Relaxed surfaces of HfSbCo (F-43m)

Miller indices refer to the conventional cell with roughly a = 6.0 Å. A slab's termination, or an adsorbate's site, needn't be the most stable one. Unless it was free, the lattice is the bulk crystal's, which may come from another functional.

A (111) slab (4 Co, 4 Hf and 4 Sb atoms), relaxed in r2SCAN+rVV10 with the first 6 atoms held:
12
Lattice="4.2488 0 0 -2.1244 3.6796 0 0 0 27.142" pbc="T T F"
Sb 2.124 1.227 10.969
Co 0 0 11.836
Hf 0 2.453 12.704
Sb 0 0 14.438
Co 0 2.453 15.306
Hf 2.124 1.227 16.173
Sb 0 2.453 7.601
Co 2.124 1.227 8.373
Hf 0 0 9.216
Sb 0 2.453 17.919
Co 2.124 1.227 18.777
Hf 0 0 19.621

A (110) slab (7 Co, 7 Hf and 7 Sb atoms), relaxed in r2SCAN+rVV10:
21
Lattice="4.2488 0 0 0 6.0088 0 0 0 27.7465" pbc="T T F"
Sb 0 3.061 7.342
Hf 0 0.03 7.598
Co 2.124 1.486 7.652
Hf 2.124 2.968 9.576
Co 0 4.547 9.618
Sb 2.124 5.975 9.658
Sb 0 2.998 11.737
Co 2.124 1.488 11.755
Hf 0 6.006 11.758
Hf 2.124 2.993 13.873
Co 0 4.498 13.873
Sb 2.124 5.996 13.873
Co 2.124 1.488 15.992
Sb 0 2.998 16.009
Hf 0 6.006 15.989
Co 0 4.547 18.129
Sb 2.124 5.975 18.088
Hf 2.124 2.968 18.17
Hf 0 0.03 20.148
Co 2.124 1.486 20.095
Sb 0 3.061 20.404

A (100) slab (10 Co, 10 Hf and 10 Sb atoms), relaxed in r2SCAN+rVV10:
30
Lattice="6.0088 0 0 0 6.0088 0 0 0 30.0219" pbc="T T F"
Co 1.502 4.507 7.797
Sb 3.077 0.073 8.893
Sb 5.936 2.931 8.893
Hf 2.957 3.052 9.067
Hf 0.048 5.961 9.067
Co 1.502 1.502 10.534
Co 4.507 4.507 10.534
Sb 6.004 0.005 12.027
Hf 0.005 3.01 11.979
Sb 3.009 3 12.027
Hf 2.999 6.003 11.979
Co 4.507 1.502 13.504
Co 1.502 4.507 13.507
Hf 0.001 0 15.011
Sb 3.005 0 15.011
Hf 3.003 3.004 15.011
Sb 6.008 3.004 15.011
Co 1.502 1.502 16.515
Co 4.507 4.507 16.518
Hf 2.999 0.005 18.042
Hf 0.005 2.999 18.042
Sb 3.009 3.009 17.995
Sb 6.004 6.004 17.995
Co 4.507 1.502 19.488
Co 1.502 4.507 19.488
Hf 0.048 0.048 20.955
Hf 2.957 2.957 20.955
Sb 5.936 3.077 21.128
Sb 3.077 5.936 21.128
Co 1.502 1.502 22.225

A (331) slab (10 Co, 10 Hf and 10 Sb atoms), relaxed in r2SCAN+rVV10 with the first 12 atoms held:
30
Lattice="4.2488 0 0 2.1244 9.2601 0 0 0 28.0958" pbc="T T F"
Sb 4.249 3.899 11.636
Co 2.124 2.437 11.98
Hf 4.249 0.975 12.325
Sb 2.124 7.311 13.014
Co 4.249 5.848 13.359
Hf 2.124 4.386 13.703
Sb 2.124 1.462 14.393
Co 0 0 14.737
Hf 4.249 7.798 15.082
Sb 4.249 4.874 15.771
Co 2.124 3.412 16.116
Hf 4.249 1.949 16.46
Sb 4.249 2.793 7.577
Co 2.124 1.443 7.995
Hf 2.124 9.182 8.28
Sb 2.124 6.308 8.756
Co 4.249 4.83 9.202
Hf 2.124 3.414 9.55
Sb 2.124 0.466 10.302
Co 2.124 8.306 10.588
Hf 4.249 6.789 10.897
Sb 2.124 8.276 17.173
Co 4.249 6.862 17.517
Hf 2.124 5.339 17.883
Sb 2.124 2.37 18.483
Co 4.249 0.975 18.86
Hf 4.249 8.736 19.269
Sb 4.249 5.862 20.044
Co 2.125 4.266 20.102
Hf 4.249 2.876 20.469

A (210) slab (10 Co, 10 Hf and 10 Sb atoms), relaxed in r2SCAN+rVV10 with the first 12 atoms held:
30
Lattice="6.0088 0 0 -3.0044 6.718 0 0 0 27.7642" pbc="T T F"
Hf 0 1.344 11.531
Sb 3.004 1.344 11.531
Co 1.502 6.046 12.203
Sb 0 4.031 12.874
Hf 3.004 4.031 12.874
Co 1.502 2.015 13.546
Sb 0 0 14.218
Hf 3.004 0 14.218
Co -1.502 4.703 14.89
Hf 0 2.687 15.562
Sb 3.004 2.687 15.562
Co 4.507 0.672 16.233
Sb -0.106 6.659 7.389
Hf 5.934 0.06 7.686
Co 1.567 4.761 8.298
Hf 3.048 2.627 8.821
Sb 0.024 2.744 8.77
Co 1.459 0.672 9.547
Sb 3.038 5.341 10.225
Hf 0.031 5.383 10.168
Co 4.491 3.345 10.842
Hf 3.026 5.348 16.936
Sb 0.025 5.406 16.885
Co 1.454 3.358 17.553
Hf 3.027 1.402 18.246
Sb 0.027 1.273 18.294
Co -1.498 5.985 18.811
Hf -0.083 3.981 19.461
Sb 2.882 4.119 19.755
Co 4.48 2.146 20.074
